Relaxed structures: Pnma PtSi(011) on P3121 BaZnO2(0001)

3 cells of PtSi(011) on 4 of BaZnO2(0001), with [100] along [11-20]; the film is strained by +4.5% and −2.5% in the plane and −1.0% along its normal. The learned potential PET-MAD placed the film on the substrate, for up to three pairs of terminations. DFT then relaxed up to 6 Å on each side of the interface, with the rest of the substrate held and the rest of the film rigid, and the same atoms of each slab alone.

The interface (36 Ba, 72 O, 48 Pt, 48 Si and 36 Zn atoms), relaxed in r2SCAN+rVV10:
240
Lattice="5.8628 0 0 0 20.3092 0 0 0 44.8" pbc="T T F"
Ba 5.31 4.642 6.708
Ba 5.31 14.797 6.708
O 0.477 2.327 6.781
O 0.477 12.482 6.781
Ba 1.732 0.103 6.94
Ba 1.732 10.258 6.94
O 0.627 8.069 7.32
O 0.627 18.223 7.32
O 3.474 3.701 7.775
O 3.474 13.855 7.775
Zn 1.759 3.035 8.036
Zn 1.759 13.19 8.036
Zn 4.928 8.237 8.243
Zn 4.928 18.392 8.243
O 3.646 9.53 8.628
O 3.646 19.684 8.628
O 0.676 4.419 8.931
O 0.676 14.573 8.931
Ba 4.808 1.912 9.079
Ba 4.808 12.067 9.079
Ba 1.965 6.718 9.152
Ba 1.965 16.872 9.152
O 1.623 1.456 9.352
O 1.623 11.61 9.352
O 4.551 6.75 9.461
O 4.551 16.904 9.461
Zn 5.265 5.138 10.241
Zn 2.476 10.129 10.202
Zn 5.265 15.292 10.241
Zn 2.476 20.284 10.202
O 1.669 8.636 11.084
O 1.669 18.791 11.084
O 4.51 3.641 11.177
O 4.51 13.796 11.177
Ba 1.891 3.332 11.329
Ba 1.891 13.486 11.329
Ba 4.895 8.448 11.463
Ba 4.895 18.602 11.463
O 3.77 0.65 11.598
O 0.812 5.743 11.628
O 3.77 10.805 11.598
O 0.812 15.898 11.628
Zn 4.647 2.105 12.478
Zn 1.716 7.182 12.478
Zn 4.647 12.259 12.478
Zn 1.716 17.337 12.478
O 0.509 2.146 13.317
O 3.44 7.223 13.317
O 0.509 12.3 13.317
O 3.44 17.377 13.317
Ba 2.027 0 13.595
Ba 4.959 5.077 13.595
Ba 2.027 10.155 13.595
Ba 4.959 15.232 13.595
O 3.44 2.932 13.873
O 0.509 8.009 13.873
O 3.44 13.086 13.873
O 0.509 18.164 13.873
Zn 1.716 2.972 14.712
Zn 4.647 8.05 14.712
Zn 1.716 13.127 14.712
Zn 4.647 18.204 14.712
O 0.819 4.445 15.55
O 3.75 9.522 15.55
O 0.819 14.6 15.55
O 3.75 19.677 15.55
Ba 4.849 1.756 15.829
Ba 1.918 6.833 15.829
Ba 4.849 11.91 15.829
Ba 1.918 16.988 15.829
O 1.604 1.513 16.107
O 4.535 6.591 16.107
O 1.604 11.668 16.107
O 4.535 16.745 16.107
Zn 2.43 0 16.946
Zn 5.362 5.077 16.946
Zn 2.43 10.155 16.946
Zn 5.362 15.232 16.946
O 4.535 3.564 17.784
O 1.604 8.641 17.784
O 4.535 13.719 17.784
O 1.604 18.796 17.784
Ba 1.918 3.322 18.062
Ba 4.849 8.399 18.062
Ba 1.918 13.476 18.062
Ba 4.849 18.553 18.062
O 3.75 0.632 18.341
O 0.819 5.71 18.341
O 3.75 10.787 18.341
O 0.819 15.864 18.341
Zn 4.647 2.105 19.179
Zn 1.716 7.182 19.179
Zn 4.647 12.259 19.179
Zn 1.716 17.337 19.179
O 0.509 2.146 20.018
O 3.44 7.223 20.018
O 0.509 12.3 20.018
O 3.44 17.377 20.018
Ba 2.027 0 20.296
Ba 4.959 5.077 20.296
Ba 2.027 10.155 20.296
Ba 4.959 15.232 20.296
O 3.44 2.932 20.575
O 0.509 8.009 20.575
O 3.44 13.086 20.575
O 0.509 18.164 20.575
Zn 4.598 8.017 21.394
Zn 4.648 18.212 21.373
Zn 1.744 13.141 21.47
Zn 1.797 2.942 21.563
Ba 4.909 1.694 22.33
O 3.689 9.468 22.334
O 3.771 19.625 22.325
O 0.723 4.276 22.372
O 0.871 14.576 22.392
Ba 1.979 16.913 22.409
Ba 1.8 6.682 22.541
Ba 4.895 11.78 22.502
O 4.407 6.409 22.576
O 4.623 16.643 22.646
O 1.62 1.372 22.851
O 1.793 11.744 22.969
Zn 2.157 10.052 23.631
Zn 5.082 4.964 23.668
Zn 5.175 15.208 23.752
Zn 2.336 20.218 23.776
O 4.134 3.329 24.073
O 1.73 18.511 24.338
O 1.564 8.528 24.423
O 4.726 13.446 24.361
Ba 5.005 18.581 24.491
Ba 4.632 8.083 24.597
O 0.465 5.946 24.809
Ba 1.988 13.836 24.813
Ba 1.694 3.814 25.133
O 0.363 16.11 25.374
O 3.524 0.333 25.521
Zn 4.401 2.16 25.546
O 3.684 16.237 25.547
O 4.499 10.503 25.69
O 3.132 6.224 25.82
Zn 1.966 17.343 25.916
Zn 1.353 7.29 26.007
Zn 4.893 12.487 26.007
Si 5.004 16.268 26.573
Si 3.536 20.14 27.177
Si 4.369 10.011 27.274
Si 3.629 6.333 27.373
Si 4.452 3.078 27.605
Si 3.391 13.307 27.616
Pt 5.373 18.399 27.74
Pt 5.456 7.854 28.02
Pt 5.415 14.559 28.165
Pt 2.513 18.151 28.198
Pt 2.606 8.433 28.305
Pt 5.439 0.912 28.361
Pt 2.548 4.425 28.449
Pt 2.494 11.203 28.402
Pt 2.567 1.666 28.5
Pt 5.446 5.079 28.501
Pt 5.4 11.822 28.525
Pt 2.466 15.257 28.63
Si 0.569 16.677 28.98
Si 0.639 9.764 29.068
Si 0.636 3.005 29.213
Si 1.485 6.487 29.15
Si 1.432 19.962 29.174
Si 1.416 13.234 29.276
Si 4.359 8.256 30.23
Si 4.324 15.097 30.255
Si 3.601 18.415 30.297
Si 4.317 1.495 30.365
Si 3.619 11.664 30.41
Si 3.657 4.891 30.458
Pt 5.438 13.109 31.122
Pt 5.447 19.81 31.076
Pt 2.494 2.889 31.193
Pt 5.475 6.299 31.152
Pt 2.565 9.635 31.151
Pt 2.537 16.43 31.229
Pt 5.518 17.015 31.229
Pt 5.524 10.224 31.34
Pt 2.493 6.835 31.426
Pt 2.487 0.063 31.46
Pt 5.486 3.438 31.46
Pt 2.482 13.589 31.498
Si 0.644 1.41 32.281
Si 1.458 4.835 32.29
Si 0.663 8.233 32.265
Si 1.45 11.573 32.288
Si 0.637 15.033 32.257
Si 1.442 18.359 32.265
Si 3.553 3.139 33.319
Si 4.452 6.523 33.326
Si 3.553 9.909 33.319
Si 4.452 13.293 33.326
Si 3.553 16.678 33.319
Si 4.452 20.062 33.326
Pt 2.6 1.12 34.197
Pt 5.4 4.499 34.207
Pt 2.6 7.89 34.197
Pt 5.4 11.269 34.207
Pt 2.6 14.66 34.197
Pt 5.4 18.039 34.207
Pt 5.487 1.69 34.459
Pt 2.517 5.08 34.451
Pt 5.487 8.459 34.459
Pt 2.517 11.849 34.451
Pt 5.487 15.229 34.459
Pt 2.517 18.619 34.451
Si 1.473 3.063 35.289
Si 0.667 6.444 35.292
Si 1.473 9.833 35.289
Si 0.667 13.214 35.292
Si 1.473 16.602 35.289
Si 0.667 19.984 35.292
Si 3.615 1.462 36.449
Si 3.615 8.232 36.449
Si 3.615 15.002 36.449
Si 4.381 4.848 36.45
Si 4.381 11.618 36.45
Si 4.381 18.388 36.45
Pt 5.524 2.836 37.116
Pt 2.468 6.222 37.107
Pt 5.524 9.606 37.116
Pt 2.468 12.992 37.107
Pt 5.524 16.376 37.116
Pt 2.468 19.761 37.107
Pt 5.468 0.069 37.397
Pt 2.527 3.454 37.394
Pt 5.468 6.838 37.397
Pt 2.527 10.224 37.394
Pt 5.468 13.608 37.397
Pt 2.527 16.994 37.394
Si 1.509 1.422 38.143
Si 0.626 4.806 38.139
Si 1.509 8.192 38.143
Si 0.626 11.575 38.139
Si 1.509 14.962 38.143
Si 0.626 18.345 38.139

The strained slab of Pnma PtSi(011) alone (48 Pt and 48 Si atoms), relaxed in r2SCAN+rVV10:
96
Lattice="5.8628 0 0 0 20.3092 0 0 0 24" pbc="T T F"
Si 4.38 3.159 6.523
Si 3.551 6.543 6.522
Si 4.38 9.929 6.523
Si 3.551 13.313 6.521
Si 4.38 16.698 6.523
Si 3.551 20.082 6.522
Pt 5.4 1.132 7.447
Pt 2.53 4.517 7.445
Pt 5.4 7.902 7.447
Pt 2.53 11.287 7.445
Pt 5.4 14.672 7.447
Pt 2.53 18.056 7.445
Pt 2.566 1.763 7.676
Pt 5.365 5.147 7.681
Pt 2.566 8.532 7.676
Pt 5.365 11.917 7.681
Pt 2.566 15.302 7.676
Pt 5.365 18.687 7.681
Si 0.643 3.134 8.278
Si 1.426 6.519 8.276
Si 0.643 9.903 8.278
Si 1.426 13.289 8.276
Si 0.643 16.673 8.278
Si 1.426 20.058 8.276
Si 4.325 1.539 9.504
Si 3.605 4.926 9.502
Si 4.325 8.309 9.504
Si 3.605 11.696 9.502
Si 4.325 15.079 9.504
Si 3.605 18.465 9.502
Pt 2.527 2.938 10.369
Pt 5.402 6.321 10.376
Pt 2.527 9.707 10.369
Pt 5.402 13.091 10.376
Pt 2.527 16.477 10.369
Pt 5.402 19.861 10.376
Pt 2.432 0.107 10.542
Pt 5.496 3.49 10.548
Pt 2.432 6.876 10.542
Pt 5.497 10.259 10.548
Pt 2.432 13.646 10.542
Pt 5.496 17.029 10.548
Si 1.443 4.877 11.449
Si 1.443 11.646 11.449
Si 1.443 18.416 11.449
Si 0.625 1.491 11.453
Si 0.625 8.261 11.453
Si 0.625 15.03 11.453
Si 3.517 3.187 12.502
Si 4.417 6.571 12.509
Si 3.517 9.957 12.502
Si 4.417 13.341 12.509
Si 3.517 16.726 12.502
Si 4.417 20.11 12.509
Pt 2.564 1.168 13.38
Pt 5.365 4.547 13.389
Pt 2.564 7.938 13.38
Pt 5.365 11.317 13.389
Pt 2.564 14.707 13.38
Pt 5.365 18.087 13.389
Pt 5.451 1.738 13.642
Pt 2.481 5.128 13.634
Pt 5.451 8.507 13.642
Pt 2.481 11.897 13.634
Pt 5.451 15.277 13.642
Pt 2.481 18.667 13.634
Si 1.438 3.111 14.471
Si 0.631 6.492 14.475
Si 1.438 9.881 14.471
Si 0.631 13.262 14.475
Si 1.438 16.65 14.471
Si 0.631 20.032 14.475
Si 3.579 1.51 15.632
Si 4.345 4.896 15.633
Si 3.579 8.28 15.632
Si 4.345 11.666 15.633
Si 3.579 15.05 15.632
Si 4.345 18.436 15.633
Pt 5.488 2.884 16.299
Pt 2.432 6.27 16.29
Pt 5.488 9.654 16.299
Pt 2.432 13.04 16.29
Pt 5.488 16.424 16.299
Pt 2.432 19.809 16.29
Pt 5.433 0.117 16.579
Pt 2.491 3.502 16.577
Pt 5.433 6.886 16.579
Pt 2.491 10.272 16.577
Pt 5.433 13.656 16.579
Pt 2.491 17.042 16.577
Si 1.474 1.47 17.326
Si 0.59 4.854 17.322
Si 1.474 8.24 17.326
Si 0.59 11.623 17.322
Si 1.474 15.01 17.326
Si 0.59 18.393 17.322

The interface (36 Ba, 72 O, 48 Pt, 48 Si and 36 Zn atoms), relaxed in r2SCAN+rVV10:
240
Lattice="5.8628 0 0 0 20.3092 0 0 0 46.08" pbc="T T F"
Ba 2.254 0.129 6.981
Ba 2.254 10.284 6.981
O 3.331 2.409 7.246
O 3.331 12.564 7.246
O 0.81 8.397 7.573
O 0.81 18.552 7.573
Zn 2.039 3.201 8.183
Zn 2.039 13.356 8.183
Zn 5.075 8.2 8.386
Zn 5.075 18.355 8.386
O 3.73 9.442 8.853
O 3.73 19.597 8.853
O 0.964 4.343 9.07
O 0.964 14.497 9.07
Ba 4.883 1.852 9.194
Ba 2.026 6.802 9.172
Ba 4.883 12.006 9.194
Ba 2.026 16.957 9.172
O 1.532 1.399 9.341
O 1.532 11.554 9.341
O 4.649 6.717 9.57
O 4.649 16.872 9.57
Zn 5.415 5.117 10.275
Zn 2.407 10.13 10.251
Zn 5.415 15.272 10.275
Zn 2.407 20.284 10.251
O 4.557 3.622 11.158
O 1.649 8.645 11.182
O 4.557 13.776 11.158
O 1.649 18.799 11.182
Ba 1.922 3.298 11.442
Ba 1.922 13.453 11.442
Ba 4.873 8.479 11.527
Ba 4.873 18.633 11.527
O 3.71 0.707 11.638
O 3.71 10.861 11.638
O 0.862 5.687 11.739
O 0.862 15.842 11.739
Zn 4.647 2.105 12.542
Zn 1.716 7.182 12.542
Zn 4.647 12.259 12.542
Zn 1.716 17.337 12.542
O 0.509 2.146 13.38
O 3.44 7.223 13.38
O 0.509 12.3 13.38
O 3.44 17.377 13.38
Ba 2.027 0 13.659
Ba 4.959 5.077 13.659
Ba 2.027 10.155 13.659
Ba 4.959 15.232 13.659
O 3.44 2.932 13.937
O 0.509 8.009 13.937
O 3.44 13.086 13.937
O 0.509 18.164 13.937
Zn 1.716 2.972 14.775
Zn 4.647 8.05 14.775
Zn 1.716 13.127 14.775
Zn 4.647 18.204 14.775
O 0.819 4.445 15.614
O 3.75 9.522 15.614
O 0.819 14.6 15.614
O 3.75 19.677 15.614
Ba 4.849 1.756 15.892
Ba 1.918 6.833 15.892
Ba 4.849 11.91 15.892
Ba 1.918 16.988 15.892
O 1.604 1.513 16.171
O 4.535 6.591 16.171
O 1.604 11.668 16.171
O 4.535 16.745 16.171
Zn 2.43 0 17.009
Zn 5.362 5.077 17.009
Zn 2.43 10.155 17.009
Zn 5.362 15.232 17.009
O 4.535 3.564 17.848
O 1.604 8.641 17.848
O 4.535 13.719 17.848
O 1.604 18.796 17.848
Ba 1.918 3.322 18.126
Ba 4.849 8.399 18.126
Ba 1.918 13.476 18.126
Ba 4.849 18.553 18.126
O 3.75 0.632 18.404
O 0.819 5.71 18.404
O 3.75 10.787 18.404
O 0.819 15.864 18.404
Zn 4.647 2.105 19.243
Zn 1.716 7.182 19.243
Zn 4.647 12.259 19.243
Zn 1.716 17.337 19.243
O 0.509 2.146 20.081
O 3.44 7.223 20.081
O 0.509 12.3 20.081
O 3.44 17.377 20.081
Ba 2.027 0 20.36
Ba 4.959 5.077 20.36
Ba 2.027 10.155 20.36
Ba 4.959 15.232 20.36
O 3.44 2.932 20.638
O 0.509 8.009 20.638
O 3.44 13.086 20.638
O 0.509 18.164 20.638
Zn 4.639 18.25 21.425
Zn 1.713 2.92 21.492
Zn 4.656 8.102 21.475
Zn 1.723 13.093 21.478
O 0.753 4.348 22.349
O 3.761 19.679 22.33
O 3.787 9.527 22.418
O 0.875 14.555 22.377
Ba 1.948 6.722 22.495
Ba 1.929 16.952 22.555
Ba 4.795 1.846 22.684
Ba 4.864 11.917 22.663
O 1.635 11.573 22.849
O 4.528 16.784 22.772
O 1.59 1.445 22.896
O 4.569 6.694 22.869
Zn 5.298 5.106 23.617
Zn 5.328 15.273 23.606
Zn 2.41 10.113 23.834
Zn 2.436 20.277 23.783
O 4.165 3.841 24.45
O 1.584 8.492 24.42
O 4.462 13.796 24.402
O 1.781 18.65 24.542
Ba 4.822 18.567 24.695
Ba 4.869 8.512 24.787
Ba 2.043 13.269 24.799
O 3.945 0.673 24.898
Ba 1.795 3.083 24.925
O 0.752 5.718 25.061
O 0.467 16.204 25.087
O 3.76 10.872 25.173
Zn 1.786 7.084 25.722
Zn 1.547 17.442 26.051
Zn 4.409 1.386 26.548
Ba 4.885 4.764 26.7
Ba 5.219 14.602 26.654
O 3.232 7.565 26.83
O 0.616 11.806 26.789
O 2.548 14.933 26.819
O 0.066 2.436 26.889
Zn 4.254 11.238 26.946
Si 1.388 11.574 28.201
Si 2.754 1.275 28.329
Si 2.716 7.943 28.347
Si 1.788 18.101 28.313
Si 1.927 4.725 28.36
Si 2.438 14.83 28.418
Pt 0.808 2.657 29.074
Pt 3.449 12.692 29.088
Pt 0.813 9.447 29.175
Pt 3.635 9.965 29.259
Pt 3.654 19.505 29.267
Pt 0.846 6.687 29.413
Pt 0.654 16.149 29.43
Pt 0.862 20.157 29.418
Pt 3.705 5.987 29.532
Pt 3.55 16.748 29.524
Pt 3.644 3.226 29.629
Pt 0.675 13.404 29.624
Si 4.796 1.195 30.108
Si 5.639 4.605 30.139
Si 4.774 8.069 30.118
Si 4.573 14.68 30.136
Si 5.521 18.196 30.118
Si 5.444 11.351 30.159
Si 1.742 2.985 31.258
Si 1.779 9.798 31.303
Si 2.502 13.153 31.324
Si 2.524 19.921 31.317
Si 1.818 16.569 31.427
Si 2.461 6.387 31.455
Pt 3.588 11.161 32.099
Pt 0.697 1.007 32.188
Pt 3.57 4.394 32.244
Pt 0.678 7.818 32.16
Pt 0.696 14.578 32.243
Pt 3.645 17.942 32.217
Pt 3.655 1.561 32.354
Pt 0.613 4.942 32.413
Pt 3.654 8.349 32.415
Pt 0.619 11.736 32.419
Pt 3.668 15.085 32.376
Pt 0.656 18.524 32.409
Si 5.474 2.93 33.285
Si 4.67 6.337 33.291
Si 5.466 9.735 33.289
Si 4.665 13.096 33.289
Si 5.484 16.508 33.295
Si 4.669 19.896 33.29
Si 1.702 1.258 34.338
Si 2.601 4.643 34.345
Si 1.702 8.028 34.338
Si 2.601 11.412 34.345
Si 1.702 14.798 34.338
Si 2.601 18.182 34.345
Pt 3.549 2.619 35.226
Pt 0.749 6.009 35.216
Pt 3.549 9.389 35.226
Pt 0.749 12.779 35.216
Pt 3.549 16.158 35.226
Pt 0.749 19.549 35.216
Pt 0.666 3.199 35.47
Pt 3.636 6.579 35.478
Pt 0.666 9.969 35.47
Pt 3.636 13.348 35.478
Pt 0.666 16.738 35.47
Pt 3.636 20.118 35.478
Si 5.485 1.183 36.308
Si 4.679 4.564 36.311
Si 5.485 7.952 36.308
Si 4.679 11.333 36.311
Si 5.485 14.722 36.308
Si 4.679 18.103 36.311
Si 2.53 2.968 37.469
Si 1.763 6.352 37.468
Si 2.53 9.738 37.469
Si 1.763 13.121 37.468
Si 2.53 16.507 37.469
Si 1.763 19.891 37.468
Pt 3.673 0.956 38.136
Pt 0.617 4.341 38.127
Pt 3.673 7.726 38.136
Pt 0.617 11.111 38.127
Pt 3.673 14.495 38.136
Pt 0.617 17.881 38.127
Pt 0.676 1.574 38.413
Pt 3.617 4.958 38.416
Pt 0.676 8.344 38.413
Pt 3.617 11.727 38.416
Pt 0.676 15.113 38.413
Pt 3.617 18.497 38.416
Si 4.638 2.925 39.158
Si 5.521 6.312 39.163
Si 4.638 9.695 39.158
Si 5.521 13.081 39.163
Si 4.638 16.465 39.158
Si 5.521 19.851 39.163

The interface (36 Ba, 72 O, 48 Pt, 48 Si and 36 Zn atoms), relaxed in r2SCAN+rVV10:
240
Lattice="5.8628 0 0 0 20.3092 0 0 0 44.8" pbc="T T F"
O 5.829 4.322 6.799
O 5.829 14.476 6.799
O 3.321 9.894 6.892
O 3.321 20.049 6.892
Zn 1.423 3.203 6.969
Zn 3.98 8.304 7.025
Zn 1.423 13.358 6.969
Zn 3.98 18.459 7.025
O 2.862 4.275 7.437
O 2.862 14.429 7.437
Ba 4.511 1.972 7.505
Ba 4.511 12.127 7.505
Ba 1.396 6.399 7.574
Ba 1.396 16.553 7.574
O 4.568 6.869 7.846
O 4.568 17.023 7.846
O 1.214 1.614 7.976
O 1.214 11.768 7.976
Zn 4.553 4.903 8.143
Zn 4.553 15.058 8.143
Zn 2.217 0.091 8.564
Zn 2.217 10.245 8.564
O 1.621 8.682 9.474
O 1.621 18.837 9.474
O 4.619 3.694 9.674
O 4.619 13.848 9.674
O 3.691 0.719 9.935
O 3.691 10.873 9.935
Ba 1.882 3.459 9.96
O 0.877 5.792 10.023
Ba 4.9 8.518 9.993
Ba 1.882 13.613 9.96
O 0.877 15.947 10.023
Ba 4.9 18.673 9.993
Zn 4.649 2.127 10.865
Zn 1.766 7.203 10.853
Zn 4.649 12.282 10.865
Zn 1.766 17.358 10.853
O 0.509 2.146 11.756
O 3.44 7.223 11.756
O 0.509 12.3 11.756
O 3.44 17.377 11.756
Ba 2.027 0 12.034
Ba 4.959 5.077 12.034
Ba 2.027 10.155 12.034
Ba 4.959 15.232 12.034
O 3.44 2.932 12.313
O 0.509 8.009 12.313
O 3.44 13.086 12.313
O 0.509 18.164 12.313
Zn 1.716 2.972 13.151
Zn 4.647 8.05 13.151
Zn 1.716 13.127 13.151
Zn 4.647 18.204 13.151
O 0.819 4.445 13.99
O 3.75 9.522 13.99
O 0.819 14.6 13.99
O 3.75 19.677 13.99
Ba 4.849 1.756 14.268
Ba 1.918 6.833 14.268
Ba 4.849 11.91 14.268
Ba 1.918 16.988 14.268
O 1.604 1.513 14.546
O 4.535 6.591 14.546
O 1.604 11.668 14.546
O 4.535 16.745 14.546
Zn 2.43 0 15.385
Zn 5.362 5.077 15.385
Zn 2.43 10.155 15.385
Zn 5.362 15.232 15.385
O 4.535 3.564 16.223
O 1.604 8.641 16.223
O 4.535 13.719 16.223
O 1.604 18.796 16.223
Ba 1.918 3.322 16.502
Ba 4.849 8.399 16.502
Ba 1.918 13.476 16.502
Ba 4.849 18.553 16.502
O 3.75 0.632 16.78
O 0.819 5.71 16.78
O 3.75 10.787 16.78
O 0.819 15.864 16.78
Zn 4.647 2.105 17.619
Zn 1.716 7.182 17.619
Zn 4.647 12.259 17.619
Zn 1.716 17.337 17.619
O 0.509 2.146 18.457
O 3.44 7.223 18.457
O 0.509 12.3 18.457
O 3.44 17.377 18.457
Ba 2.027 0 18.735
Ba 4.959 5.077 18.735
Ba 2.027 10.155 18.735
Ba 4.959 15.232 18.735
O 3.44 2.932 19.014
O 0.509 8.009 19.014
O 3.44 13.086 19.014
O 0.509 18.164 19.014
Zn 1.716 2.972 19.852
Zn 4.647 8.05 19.852
Zn 1.716 13.127 19.852
Zn 4.647 18.204 19.852
O 3.819 19.736 20.631
O 3.871 9.601 20.654
O 0.673 14.436 20.79
Ba 4.806 1.793 20.917
O 0.72 4.303 20.867
Ba 1.965 16.799 20.914
Ba 4.909 11.984 20.996
O 4.452 6.517 21.136
O 4.611 16.64 21.213
O 1.583 1.554 21.294
Ba 1.877 6.865 21.252
O 1.724 11.765 21.26
Zn 2.555 10.215 21.989
Zn 2.4 -0.001 22.05
Zn 5.151 5.053 22.104
Zn 5.431 15.241 22.316
O 1.628 18.699 22.595
O 1.417 8.954 22.705
Ba 4.994 18.603 22.897
O 4.237 3.579 23.062
Ba 4.946 8.331 23.12
Ba 1.909 13.327 23.24
Ba 1.63 3.308 23.277
O 4.644 13.71 23.337
O 3.724 0.676 23.387
O 1.129 15.84 23.38
O 0.414 5.736 23.523
O 3.879 10.914 23.482
Zn 4.577 2.098 24.203
Zn 1.715 17.486 24.183
O 2.981 7.077 24.422
Zn 4.985 12.079 24.459
O 3.58 17.501 24.625
Zn 1.329 6.424 25.115
Ba 2.403 9.495 25.145
Ba 4.258 5.3 25.362
O 0.842 11.954 25.385
O 5.84 1.883 25.53
Ba 3.642 15.299 25.457
O 0.076 8.132 25.608
O 0.897 18.698 25.588
Ba 3.436 19.743 25.662
Si 0.796 11.975 27.078
Si 0.18 1.802 27.181
Si 1.053 5.173 27.223
Si 0.037 8.404 27.235
Si 0.256 15.373 27.216
Si 0.801 18.631 27.224
Pt 4.888 10.525 28.028
Pt 1.96 13.933 28.117
Pt 1.948 0.436 28.233
Pt 2.047 3.159 28.153
Pt 5.06 3.782 28.233
Pt 4.902 17.318 28.249
Pt 1.972 7.184 28.261
Pt 1.826 9.957 28.279
Pt 4.936 13.276 28.252
Pt 1.975 16.735 28.373
Pt 5.021 20.115 28.382
Pt 4.982 6.549 28.454
Si 3.023 11.915 28.896
Si 3.9 1.809 29.002
Si 3.818 8.588 28.97
Si 3.053 5.131 29.057
Si 3.885 15.275 29.085
Si 3.05 18.752 29.073
Si 0.122 10.13 30.17
Si 0.837 13.515 30.189
Si 0.193 3.333 30.301
Si 0.875 6.705 30.296
Si 0.163 16.847 30.269
Si 0.882 20.258 30.293
Pt 2.003 1.954 31.012
Pt 1.945 8.728 31.038
Pt 4.941 12.104 31.04
Pt 2.003 15.475 31.03
Pt 4.906 18.861 31.046
Pt 4.898 5.317 31.066
Pt 4.843 8.174 31.218
Pt 2.049 11.552 31.172
Pt 4.87 1.379 31.307
Pt 2.031 4.776 31.328
Pt 2.011 18.309 31.31
Pt 4.886 14.925 31.372
Si 3.84 10.169 32.14
Si 3.032 13.526 32.144
Si 3.047 0.009 32.17
Si 3.855 3.387 32.172
Si 3.052 6.804 32.17
Si 3.842 16.941 32.18
Si 0.972 1.713 33.213
Si 0.073 5.097 33.206
Si 0.972 8.483 33.213
Si 0.073 11.867 33.206
Si 0.972 15.253 33.213
Si 0.073 18.637 33.206
Pt 4.983 0.346 34.084
Pt 1.92 3.737 34.093
Pt 4.983 7.116 34.084
Pt 1.92 10.507 34.093
Pt 4.983 13.886 34.084
Pt 1.92 17.276 34.093
Pt 4.899 3.157 34.338
Pt 2.007 6.547 34.346
Pt 4.899 9.926 34.338
Pt 2.007 13.316 34.346
Pt 4.899 16.696 34.338
Pt 2.007 20.086 34.346
Si 3.05 1.792 35.179
Si 3.856 5.173 35.175
Si 3.05 8.562 35.179
Si 3.856 11.943 35.175
Si 3.05 15.332 35.179
Si 3.856 18.713 35.175
Si 0.134 0.004 36.336
Si 0.901 3.388 36.337
Si 0.134 6.774 36.336
Si 0.901 10.158 36.337
Si 0.134 13.544 36.336
Si 0.901 16.927 36.337
Pt 4.851 2.014 36.994
Pt 2.044 5.4 37.003
Pt 4.851 8.784 36.994
Pt 2.044 12.17 37.003
Pt 4.851 15.554 36.994
Pt 2.044 18.939 37.003
Pt 1.988 1.398 37.284
Pt 4.909 4.782 37.281
Pt 1.988 8.168 37.284
Pt 4.909 11.552 37.281
Pt 1.988 14.937 37.284
Pt 4.909 18.321 37.281
Si 3.892 0.044 38.03
Si 3.009 3.43 38.026
Si 3.892 6.814 38.03
Si 3.009 10.2 38.026
Si 3.892 13.584 38.03
Si 3.009 16.97 38.026
